Relaxed structures: Cs3PoSe

In Cs3PoSe, one Po atom in 6 (site 2 of 2) was replaced by S, As or Sb. All runs used one cell of 30 atoms, in which the atoms and the lattice relaxed.

Cs3PoSe (P-6), relaxed in r2SCAN+D3(BJ) (our DFT code):
{"group": "P-6", "cell": {"a": 9.733, "c": 6.02}, "sites": [["Cs", "3j", 0.0409, 0.7554, 0], ["Cs", "3k", 0.4228, 0.032, 0.5], ["Po", "1b", 0, 0, 0.5], ["Po", "1e", "2/3", "1/3", 0], ["Se", "2h", "1/3", "2/3", 0.2]]}

Cs3PoSe (started in P-6), relaxed in HSE06 (our DFT code):
{"group": "P3", "cell": {"a": 9.826, "c": 6.101}, "sites": [["Cs", "3d", 0.0407, 0.7543, 0.4999], ["Cs", "3d", 0.4218, 0.031, 0], ["Po", "1a", 0, 0, 0.9998], ["Po", "1c", "2/3", "1/3", 0.5002], ["Se", "1b", "1/3", "2/3", 0.3038], ["Se", "1b", "1/3", "2/3", 0.6963]]}

S substituting for Po (site 2 of 2) in Cs3PoSe (P-6), 1 in 6, relaxed in r2SCAN (our DFT code):
{"group": "R3", "cell": {"a": 16.807, "c": 18.057}, "sites": [["Cs", "9b", 0.0666, 0.5081, 0.5011], ["Cs", "9b", 0.0696, 0.5117, 0.8312], ["Cs", "9b", 0.0879, 0.5208, 0.1678], ["Cs", "9b", 0.1739, 0.1167, 0.3404], ["Cs", "9b", 0.1754, 0.116, 0.6617], ["Cs", "9b", 0.1849, 0.1197, 0.9982], ["Po", "3a", 0, 0, 0.1673], ["Po", "3a", 0, 0, 0.8326], ["Po", "9b", 0.0014, 0.3389, 0.0002], ["S", "3a", 0, 0, 0.4983], ["Se", "9b", 0.0014, 0.667, 0.2333], ["Se", "9b", 0.0038, 0.67, 0.4333]]}

S substituting for Po (site 2 of 2) in Cs3PoSe (P-6), 1 in 6, relaxed in PBEsol (our DFT code):
{"group": "R3", "cell": {"a": 16.563, "c": 17.483}, "sites": [["Cs", "9b", 0.0679, 0.5097, 0.5007], ["Cs", "9b", 0.0703, 0.5126, 0.8323], ["Cs", "9b", 0.0863, 0.5212, 0.1672], ["Cs", "9b", 0.1748, 0.1147, 0.3407], ["Cs", "9b", 0.1757, 0.1143, 0.6607], ["Cs", "9b", 0.1841, 0.1186, 0.9986], ["Po", "3a", 0, 0, 0.1678], ["Po", "3a", 0, 0, 0.8321], ["Po", "9b", 0.0008, 0.3375, 0.0002], ["S", "3a", 0, 0, 0.4987], ["Se", "9b", 0.001, 0.6674, 0.2357], ["Se", "9b", 0.0032, 0.6694, 0.431]]}

S substituting for Po (site 2 of 2) in Cs3PoSe (P-6), 1 in 6, relaxed in r2SCAN+D3(BJ) (our DFT code):
{"group": "R3", "cell": {"a": 16.668, "c": 17.846}, "sites": [["Cs", "9b", 0.0667, 0.508, 0.5011], ["Cs", "9b", 0.0696, 0.5115, 0.8313], ["Cs", "9b", 0.0881, 0.5208, 0.1677], ["Cs", "9b", 0.1735, 0.1159, 0.3407], ["Cs", "9b", 0.1747, 0.1152, 0.6612], ["Cs", "9b", 0.1844, 0.1191, 0.9984], ["Po", "3a", 0, 0, 0.1673], ["Po", "3a", 0, 0, 0.8325], ["Po", "9b", 0.0013, 0.3389, 0.0002], ["S", "3a", 0, 0, 0.4984], ["Se", "9b", 0.0012, 0.6671, 0.234], ["Se", "9b", 0.004, 0.67, 0.4326]]}

S substituting for Po (site 2 of 2) in Cs3PoSe (P-6), 1 in 6, relaxed in HSE06 (our DFT code):
{"group": "R3", "cell": {"a": 16.836, "c": 18.109}, "sites": [["Cs", "9b", 0.0669, 0.5087, 0.8344], ["Cs", "9b", 0.0701, 0.5121, 0.1647], ["Cs", "9b", 0.0879, 0.5209, 0.5009], ["Cs", "9b", 0.175, 0.1169, 0.6728], ["Cs", "9b", 0.177, 0.1164, 0.9963], ["Cs", "9b", 0.1853, 0.1197, 0.3314], ["Po", "3a", 0, 0, 0.1662], ["Po", "3a", 0, 0, 0.5005], ["Po", "9b", 0.0014, 0.3384, 0.3335], ["S", "3a", 0, 0, 0.8313], ["Se", "9b", 0.0001, 0.6636, 0.4339], ["Se", "9b", 0.0017, 0.6669, 0.5661]]}

S substituting for Po (site 2 of 2) in Cs3PoSe (P-6), 1 in 6, relaxed in PBE0 (VASP):
{"group": "R3", "cell": {"a": 16.761, "c": 18.032}, "sites": [["Cs", "9b", 0.0668, 0.5085, 0.8343], ["Cs", "9b", 0.07, 0.5119, 0.1647], ["Cs", "9b", 0.0877, 0.5207, 0.5009], ["Cs", "9b", 0.1747, 0.1168, 0.6731], ["Cs", "9b", 0.1765, 0.1162, 0.9959], ["Cs", "9b", 0.185, 0.1197, 0.3314], ["Po", "3a", 0, 0, 0.1665], ["Po", "3a", 0, 0, 0.5013], ["Po", "9b", 0.0014, 0.3384, 0.3331], ["S", "3a", 0, 0, 0.8323], ["Se", "9b", 0.0016, 0.6669, 0.5663], ["Se", "9b", 0.0033, 0.6699, 0.7671]]}

As substituting for Po (site 2 of 2) in Cs3PoSe (P-6), 1 in 6, spin-polarized, relaxed in r2SCAN (our DFT code):
{"group": "R3", "cell": {"a": 16.875, "c": 18.276}, "sites": [["As", "3a", 0, 0, 0.4996], ["Cs", "9b", 0.0667, 0.5091, 0.5007], ["Cs", "9b", 0.068, 0.51, 0.8323], ["Cs", "9b", 0.0788, 0.5156, 0.1671], ["Cs", "9b", 0.1782, 0.1194, 0.3345], ["Cs", "9b", 0.1788, 0.1185, 0.6664], ["Cs", "9b", 0.1834, 0.1206, 0.9991], ["Po", "3a", 0, 0, 0.1658], ["Po", "3a", 0, 0, 0.8343], ["Po", "9b", 0.0005, 0.3358, 0], ["Se", "9b", 0.0007, 0.6652, 0.1008], ["Se", "9b", 0.0016, 0.6668, 0.2325]]}

As substituting for Po (site 2 of 2) in Cs3PoSe (P-6), 1 in 6, spin-polarized, relaxed in PBEsol (our DFT code):
{"group": "R3", "cell": {"a": 16.73, "c": 17.465}, "sites": [["As", "3a", 0, 0, 0.8333], ["Cs", "9b", 0.069, 0.5104, 0.8331], ["Cs", "9b", 0.0695, 0.5126, 0.1668], ["Cs", "9b", 0.0736, 0.5149, 0.5002], ["Cs", "9b", 0.1807, 0.1176, 0.672], ["Cs", "9b", 0.1811, 0.1178, 0.9953], ["Cs", "9b", 0.1825, 0.118, 0.3327], ["Po", "3a", 0, 0, 0.1638], ["Po", "3a", 0, 0, 0.5026], ["Po", "9b", 0.0007, 0.3347, 0.3334], ["Se", "9b", 0.0005, 0.6686, 0.0977], ["Se", "9b", 0.0019, 0.6683, 0.2357]]}

As substituting for Po (site 2 of 2) in Cs3PoSe (P-6), 1 in 6, spin-polarized, relaxed in r2SCAN+D3(BJ) (our DFT code):
{"group": "R3", "cell": {"a": 16.734, "c": 18.061}, "sites": [["As", "3a", 0, 0, 0.8329], ["Cs", "9b", 0.0665, 0.5085, 0.834], ["Cs", "9b", 0.0679, 0.5097, 0.1655], ["Cs", "9b", 0.0794, 0.5156, 0.5005], ["Cs", "9b", 0.1777, 0.1193, 0.6681], ["Cs", "9b", 0.1783, 0.1182, 0.9996], ["Cs", "9b", 0.1829, 0.1201, 0.3324], ["Po", "3a", 0, 0, 0.1675], ["Po", "3a", 0, 0, 0.4992], ["Po", "9b", 0.0006, 0.3361, 0.3334], ["Se", "9b", 0.0004, 0.6649, 0.4334], ["Se", "9b", 0.0014, 0.6667, 0.5666]]}

As substituting for Po (site 2 of 2) in Cs3PoSe (P-6), 1 in 6, spin-polarized, relaxed in PBE0 (VASP):
{"group": "R3", "cell": {"a": 16.835, "c": 18.22}, "sites": [["As", "3a", 0, 0, 0.8338], ["Cs", "9b", 0.0673, 0.5095, 0.8339], ["Cs", "9b", 0.0686, 0.5105, 0.1654], ["Cs", "9b", 0.0782, 0.5155, 0.5004], ["Cs", "9b", 0.1787, 0.1192, 0.6677], ["Cs", "9b", 0.1793, 0.1183, 0], ["Cs", "9b", 0.1837, 0.1203, 0.3325], ["Po", "3a", 0, 0, 0.1687], ["Po", "3a", 0, 0, 0.4994], ["Po", "9b", 0.0006, 0.336, 0.3328], ["Se", "9b", 0.0006, 0.6653, 0.4344], ["Se", "9b", 0.0015, 0.6668, 0.5657]]}

Sb substituting for Po (site 2 of 2) in Cs3PoSe (P-6), 1 in 6, spin-polarized, relaxed in PBEsol (our DFT code):
{"group": "R3", "cell": {"a": 16.815, "c": 17.555}, "sites": [["Cs", "9b", 0.0662, 0.5108, 0.1667], ["Cs", "9b", 0.0685, 0.5119, 0.8339], ["Cs", "9b", 0.0692, 0.511, 0.4994], ["Cs", "9b", 0.1818, 0.1181, 0.9999], ["Cs", "9b", 0.184, 0.1195, 0.3355], ["Cs", "9b", 0.1841, 0.1199, 0.6646], ["Po", "3a", 0, 0, 0.169], ["Po", "3a", 0, 0, 0.8307], ["Po", "9b", 0.0004, 0.3329, 0], ["Sb", "3a", 0, 0, 0.5003], ["Se", "9b", 0.0001, 0.6649, 0.4314], ["Se", "9b", 0.0001, 0.6647, 0.5686]]}

Sb substituting for Po (site 2 of 2) in Cs3PoSe (P-6), 1 in 6, spin-polarized, relaxed in r2SCAN+D3(BJ) (our DFT code):
{"group": "R3", "cell": {"a": 16.794, "c": 18.206}, "sites": [["Cs", "9b", 0.0669, 0.5093, 0.5002], ["Cs", "9b", 0.0669, 0.5085, 0.8331], ["Cs", "9b", 0.0692, 0.5096, 0.1666], ["Cs", "9b", 0.1808, 0.1202, 0.3314], ["Cs", "9b", 0.1808, 0.1197, 0.6687], ["Cs", "9b", 0.1815, 0.1204, 0], ["Po", "3a", 0, 0, 0.1654], ["Po", "3a", 0, 0, 0.8347], ["Po", "9b", 0, 0.3332, 0.6666], ["Sb", "3a", 0, 0, 0.5], ["Se", "9b", 0.001, 0.6667, 0.1006], ["Se", "9b", 0.0012, 0.6667, 0.2327]]}

Sb substituting for Po (site 2 of 2) in Cs3PoSe (P-6), 1 in 6, spin-polarized, relaxed in HSE06 (our DFT code):
{"group": "R3", "cell": {"a": 17.089, "c": 18.18}, "sites": [["Cs", "9b", 0.0651, 0.5097, 0.5], ["Cs", "9b", 0.0685, 0.5113, 0.1673], ["Cs", "9b", 0.069, 0.5105, 0.8327], ["Cs", "9b", 0.1818, 0.1193, 0.3335], ["Cs", "9b", 0.1845, 0.1215, 0.9978], ["Cs", "9b", 0.1847, 0.1207, 0.6688], ["Po", "3a", 0, 0, 0.1641], ["Po", "3a", 0, 0, 0.5025], ["Po", "9b", 0.0001, 0.3328, 0.3333], ["Sb", "3a", 0, 0, 0.8332], ["Se", "9b", 0.0001, 0.6648, 0.8992], ["Se", "9b", 0.0017, 0.6683, 0.1008]]}

Sb substituting for Po (site 2 of 2) in Cs3PoSe (P-6), 1 in 6, spin-polarized, relaxed in PBE0 (VASP):
{"group": "R3", "cell": {"a": 17.013, "c": 18.103}, "sites": [["Cs", "9b", 0.0654, 0.5097, 0.5], ["Cs", "9b", 0.0685, 0.5112, 0.1672], ["Cs", "9b", 0.069, 0.5104, 0.8327], ["Cs", "9b", 0.1817, 0.1192, 0.3335], ["Cs", "9b", 0.1844, 0.1213, 0.9979], ["Cs", "9b", 0.1844, 0.1205, 0.6688], ["Po", "3a", 0, 0, 0.1645], ["Po", "3a", 0, 0, 0.5032], ["Po", "9b", 0.0002, 0.3327, 0.3327], ["Sb", "3a", 0, 0, 0.8336], ["Se", "9b", 0.0001, 0.6649, 0.8995], ["Se", "9b", 0.0016, 0.6682, 0.1007]]}
